Relaxed surfaces of BaCu2O4 (Fmmm)

Miller indices refer to the conventional cell with roughly a = 5.4 Å, b = 7.1 Å, c = 11.6 Å. A slab's termination, or an adsorbate's site, needn't be the most stable one. Unless it was free, the lattice is the bulk crystal's, which may come from another functional.

A (011) slab (4 Ba, 8 Cu and 16 O atoms), relaxed in r2SCAN+U:
28
Lattice="5.3479 0 0 0 6.7926 0 0 0 26.1338" pbc="T T F"
O 1.347 0.445 8.176
O 4.001 0.445 8.176
Cu 0 1.582 8.572
Cu 2.674 1.593 8.629
Ba 2.674 5.04 8.686
O 1.32 2.745 9.06
O 4.028 2.745 9.06
O 1.344 5.427 11.02
O 4.003 5.427 11.02
Ba 0 3.103 11.526
Cu 0 6.511 11.6
Cu 2.674 6.513 11.616
O 1.336 0.802 12.194
O 4.011 0.802 12.194
O 1.337 3.6 13.94
O 4.01 3.6 13.94
Cu 0 4.682 14.518
Cu 2.674 4.684 14.533
Ba 2.674 1.299 14.608
O 1.329 5.768 15.114
O 4.018 5.768 15.114
O 1.354 1.657 17.074
O 3.994 1.657 17.074
Ba 0 6.154 17.447
Cu 0 2.809 17.505
Cu 2.674 2.821 17.562
O 1.327 3.957 17.957
O 4.021 3.957 17.957

A (101) slab (10 Ba, 20 Cu and 40 O atoms), relaxed in r2SCAN+U:
70
Lattice="7.0642 0 0 0 12.7772 0 0 0 27.9422" pbc="T T F"
O 1.385 5.641 8.646
O 5.661 5.638 8.646
O 1.403 12.027 8.646
O 5.679 12.03 8.646
Cu 7.057 4.431 8.799
Cu 0.007 10.82 8.799
Ba 3.528 1.397 9.278
Ba 3.536 7.786 9.278
O 1.391 3.373 9.5
O 5.661 3.371 9.503
O 1.403 9.759 9.503
O 5.674 9.762 9.5
Cu 1.795 4.989 10.278
Cu 5.26 4.987 10.28
Cu 1.804 11.376 10.28
Cu 5.269 11.378 10.278
O 1.943 0.272 11.032
O 5.12 0.272 11.03
O 1.944 6.661 11.03
O 5.122 6.66 11.032
Ba 7.062 2.289 11.615
Ba 0.003 8.677 11.615
O 1.909 4.352 11.996
O 5.158 4.352 11.999
O 1.907 10.74 11.999
O 5.155 10.741 11.996
Cu 1.87 6.023 12.739
Cu 5.198 6.023 12.74
Cu 1.866 12.412 12.74
Cu 5.194 12.412 12.739
O 1.783 1.297 13.485
O 5.276 1.296 13.486
O 1.788 7.685 13.486
O 5.282 7.686 13.485
Ba 3.532 3.357 13.971
Ba 3.532 9.746 13.971
O 1.788 5.419 14.456
O 5.282 5.418 14.457
O 1.783 11.807 14.457
O 5.276 11.807 14.456
Cu 1.866 0.692 15.202
Cu 5.194 0.692 15.203
Cu 1.87 7.081 15.203
Cu 5.198 7.08 15.202
O 1.907 2.363 15.943
O 5.155 2.363 15.946
O 1.909 8.752 15.946
O 5.158 8.752 15.943
Ba 0.003 4.426 16.327
Ba 7.062 10.815 16.327
O 1.943 0.055 16.91
O 5.12 0.054 16.912
O 1.944 6.443 16.912
O 5.122 6.443 16.91
Cu 1.804 1.728 17.662
Cu 5.269 1.726 17.664
Cu 1.795 8.115 17.664
Cu 5.26 8.116 17.662
O 1.403 3.344 18.44
O 5.674 3.342 18.442
O 1.391 9.73 18.442
O 5.661 9.733 18.44
Ba 3.536 5.318 18.665
Ba 3.528 11.707 18.665
Cu 0.007 2.284 19.143
Cu 7.057 8.672 19.143
O 1.403 1.077 19.297
O 5.679 1.074 19.296
O 1.385 7.463 19.296
O 5.661 7.465 19.297
